Relaxed surfaces of MnSbPt (F-43m)

Miller indices refer to the conventional cell with roughly a = 6.2 Å. A slab's termination, or an adsorbate's site, needn't be the most stable one. Unless it was free, the lattice is the bulk crystal's, which may come from another functional.

A (110) slab (4 Mn, 4 Pt and 4 Sb atoms, net moment 16.3 μB), relaxed in RPBE:
12
Lattice="4.4462 0 0 0 6.2879 0 0 0 20.9493" pbc="T T F"
Sb 0 3.181 6.946
Mn 0 0.127 7.323
Pt 2.223 1.611 7.337
Pt 0 4.63 9.335
Mn 2.223 3.116 9.399
Sb 2.223 6.199 9.387
Pt 2.223 1.486 11.614
Sb 0 3.055 11.563
Mn 0 6.26 11.55
Mn 2.223 3.271 13.626
Pt 0 4.755 13.612
Sb 2.223 0.037 14.004

A (110) slab with O added as an adsorbate (8 Mn, 1 O, 8 Pt and 8 Sb atoms, net moment 32.5 μB), relaxed in RPBE with the first 12 atoms held:
25
Lattice="4.4462 6.2879 0 -4.4462 6.2879 0 0 0 20.9493" pbc="T T F"
Sb 0 3.181 5.696
Sb 0 9.469 5.696
Mn 0 0.127 6.073
Mn 0 6.415 6.073
Pt -2.223 7.899 6.087
Pt 2.223 7.899 6.087
Pt 0 4.63 8.085
Sb -2.223 6.199 8.137
Sb 2.223 6.199 8.137
Mn -2.223 9.404 8.149
Mn 2.223 9.404 8.149
Pt 0 10.918 8.085
Sb 0.005 3.054 10.317
Mn 0.021 6.246 10.309
Pt -2.223 7.771 10.337
Sb -0.005 9.342 10.317
Mn -0.021 12.534 10.309
Pt 2.223 7.766 10.364
Pt 0.007 4.716 12.388
Pt -0.007 11.004 12.388
Mn -2.223 9.422 12.546
Mn 2.223 9.379 12.476
Sb -2.223 6.23 12.59
Sb 2.223 6.299 12.761
O -2.223 7.956 13.66

A (110) slab with O added as an adsorbate (8 Mn, 1 O, 8 Pt and 8 Sb atoms, net moment 32.5 μB), relaxed in RPBE with the first 12 atoms held:
25
Lattice="4.4462 6.2879 0 -4.4462 6.2879 0 0 0 20.9493" pbc="T T F"
Sb 0 3.181 5.696
Sb 0 9.469 5.696
Mn 0 0.127 6.073
Mn 0 6.415 6.073
Pt -2.223 7.899 6.087
Pt 2.223 7.899 6.087
Pt 0 4.63 8.085
Sb -2.223 6.199 8.137
Sb 2.223 6.199 8.137
Mn -2.223 9.404 8.149
Mn 2.223 9.404 8.149
Pt 0 10.918 8.085
Sb 0.005 3.062 10.291
Sb -0.001 9.325 10.312
Mn -0.002 12.526 10.312
Mn -0.004 6.192 10.401
Pt -2.224 7.756 10.355
Pt 2.219 7.767 10.362
Pt -0.065 10.987 12.378
Pt 0.018 4.62 12.51
Mn -2.212 9.389 12.473
Mn 2.136 9.426 12.485
Sb 2.149 6.203 12.655
Sb -2.259 6.271 12.676
O -1.084 3.205 13.709

A (110) slab (8 Mn, 8 Pt and 8 Sb atoms, net moment 32.7 μB), relaxed in RPBE with the first 12 atoms held:
24
Lattice="4.4462 6.2879 0 -4.4462 6.2879 0 0 0 20.9493" pbc="T T F"
Sb 0 3.181 5.696
Sb 0 9.469 5.696
Mn 0 0.127 6.073
Mn 0 6.415 6.073
Pt -2.223 7.899 6.087
Pt 2.223 7.899 6.087
Pt 0 4.63 8.085
Sb -2.223 6.199 8.137
Sb 2.223 6.199 8.137
Mn -2.223 9.404 8.149
Mn 2.223 9.404 8.149
Pt 0 10.918 8.085
Sb 0 3.055 10.316
Mn 0 6.261 10.301
Sb 0 9.343 10.316
Mn 0 12.549 10.301
Pt -2.223 7.773 10.363
Pt 2.223 7.773 10.363
Mn -2.223 3.27 12.38
Mn 2.223 3.271 12.38
Pt 0 4.756 12.363
Pt 0 11.045 12.363
Sb -2.223 6.328 12.756
Sb 2.223 6.328 12.757
